Relaxed structures: F-43m SiGe(110) on Im-3 IrP3(110)

2 cells of SiGe(110) on 1 of IrP3(110), with [1-1-2] along [1-1-1]; the film is strained by +2.5% and +2.5% in the plane and −1.3% along its normal. The learned potential PET-MAD placed the film on the substrate, for up to three pairs of terminations. DFT then relaxed up to 6 Å on each side of the interface, with the rest of the substrate held and the rest of the film rigid, and the same atoms of each slab alone.

The interface (Ge24H4Ir16P48Si24), relaxed in r2SCAN+rVV10:
116
Lattice="6.9451 0 0 -2.315 6.5479 0 0 0 60.48" pbc="T T F"
Ir 3.526 0.059 7.347
P 2.428 1.898 7.885
P 4.025 3.401 7.959
P 0.107 4.897 8.278
P 4.697 0.246 9.163
P 5.781 2.177 9.155
P -1.263 5.834 9.816
Ir 1.156 1.664 9.873
Ir 3.528 4.891 9.913
P 1.376 3.976 9.951
P 3.256 1.212 10.769
P 4.554 3.036 10.821
P 0.049 4.879 11.51
P 0.033 1.418 11.939
P 3.316 6.042 11.94
Ir 3.473 0 12.75
Ir -1.157 3.274 12.75
P 1.318 0.499 13.538
P 4.599 5.139 13.538
P 4.599 1.659 13.971
P 0.031 3.523 14.759
P 1.318 5.344 14.759
P 3.312 2.569 15.547
P 5.949 0.705 15.623
Ir 1.157 1.637 15.585
Ir 3.473 4.911 15.585
P -1.318 4.478 16.412
P -0.031 6.298 16.412
P 4.661 1.615 17.2
P 0.997 2.775 17.632
P 2.346 4.683 17.632
Ir 3.473 0 18.421
Ir -1.157 3.274 18.421
P 2.284 1.865 19.209
P 3.633 3.773 19.209
P -0.031 4.933 19.641
P 4.661 0.249 20.43
P 5.949 2.07 20.43
P -1.318 5.843 21.218
Ir 1.157 1.637 21.256
P 1.318 3.979 21.294
Ir 3.473 4.911 21.256
P 3.312 1.204 22.082
P 4.599 3.025 22.082
P 0.031 4.889 22.871
P 0.031 1.409 23.303
P 3.312 6.049 23.303
Ir 5.785 3.273 24.095
Ir 1.16 6.547 24.085
P 1.317 0.492 24.885
P 4.587 5.136 24.908
P 4.597 1.661 25.327
P 0.062 3.504 26.077
P 1.321 5.335 26.089
Ir 1.184 1.624 26.913
P 3.29 2.605 26.886
P 5.96 0.718 26.999
Ir 3.45 4.935 26.952
P -1.269 4.522 27.644
P 0.036 6.296 27.685
P 4.723 1.791 28.485
P 1.141 2.556 29.096
P 2.352 4.527 29.179
Ir -0.946 3.476 29.598
Si 0.432 5.23 30.407
Ge 2.211 1.103 30.729
Ge 4.104 4.395 30.724
Si 4.443 1.947 30.836
Ge 1.13 4.452 32.625
Ge 5.764 1.105 32.673
Si 1.088 1.984 32.67
Si 3.393 5.25 32.798
Ge 2.272 1.141 34.586
Si 4.565 1.974 34.586
Ge 4.648 4.399 34.625
Si -0.034 5.251 34.579
Ge 5.765 1.139 36.521
Si 1.114 1.972 36.522
Ge 1.135 4.413 36.521
Si 3.429 5.246 36.522
Ge 2.292 1.139 38.452
Si 4.587 1.972 38.452
Ge 4.608 4.413 38.452
Si -0.043 5.246 38.452
Ge 5.765 1.139 40.383
Si 1.114 1.972 40.383
Ge 1.135 4.413 40.383
Si 3.429 5.246 40.383
Ge 2.292 1.139 42.313
Si 4.587 1.972 42.314
Ge 4.608 4.413 42.313
Si -0.043 5.246 42.314
Ge 5.765 1.139 44.244
Si 1.114 1.972 44.244
Ge 1.135 4.413 44.244
Si 3.429 5.246 44.244
Ge 2.292 1.139 46.175
Si 4.587 1.972 46.175
Ge 4.608 4.413 46.175
Si -0.043 5.246 46.175
Ge 5.763 1.141 48.104
Si 1.115 1.972 48.106
Ge 1.133 4.415 48.104
Si 3.43 5.247 48.106
Ge 2.297 1.138 50.032
Si 4.581 1.978 50.034
Ge 4.612 4.412 50.032
Si -0.049 5.252 50.034
Ge 5.792 1.12 51.904
Si 1.095 1.988 51.92
Ge 1.162 4.394 51.904
Si 3.41 5.261 51.92
H 1.766 1.515 53.168
H 5.109 1.601 53.196
H 4.081 4.789 53.168
H 0.478 4.875 53.196

The strained slab of F-43m SiGe(110) alone (Ge24H4Si24), relaxed in r2SCAN+rVV10:
52
Lattice="6.9451 0 0 -2.315 6.5479 0 0 0 35.84" pbc="T T F"
Ge 2.04 1.162 6.614
Ge 4.355 4.436 6.616
Si 4.118 2.148 7.351
Si -0.512 5.422 7.351
Ge 5.678 1.047 8.724
Si 0.996 1.902 8.687
Ge 1.048 4.321 8.724
Si 3.311 5.176 8.689
Si 4.425 1.932 10.647
Si -0.203 5.208 10.647
Ge 2.129 1.101 10.654
Ge 4.446 4.375 10.655
Ge 5.61 1.095 12.595
Si 0.96 1.929 12.595
Ge 0.98 4.369 12.595
Si 3.275 5.203 12.595
Ge 2.138 1.095 14.526
Si 4.432 1.929 14.526
Ge 4.453 4.369 14.526
Si -0.198 5.203 14.526
Ge 5.61 1.095 16.456
Si 0.96 1.929 16.456
Ge 0.98 4.369 16.456
Si 3.275 5.203 16.456
Ge 2.138 1.095 18.387
Si 4.432 1.929 18.387
Ge 4.453 4.369 18.387
Si -0.198 5.203 18.387
Ge 5.61 1.095 20.318
Si 0.96 1.929 20.318
Ge 0.98 4.369 20.318
Si 3.275 5.203 20.318
Ge 2.138 1.095 22.248
Si 4.432 1.929 22.249
Ge 4.453 4.369 22.248
Si -0.198 5.203 22.249
Ge 5.608 1.097 24.178
Si 0.961 1.929 24.18
Ge 0.978 4.371 24.178
Si 3.276 5.203 24.18
Ge 2.142 1.094 26.106
Si 4.426 1.935 26.108
Ge 4.457 4.368 26.106
Si -0.203 5.208 26.108
Ge 5.638 1.076 27.978
Si 0.94 1.944 27.993
Ge 1.008 4.35 27.978
Si 3.255 5.218 27.993
H 1.611 1.472 29.242
H 3.926 4.745 29.242
H 4.954 1.557 29.27
H 0.324 4.831 29.27
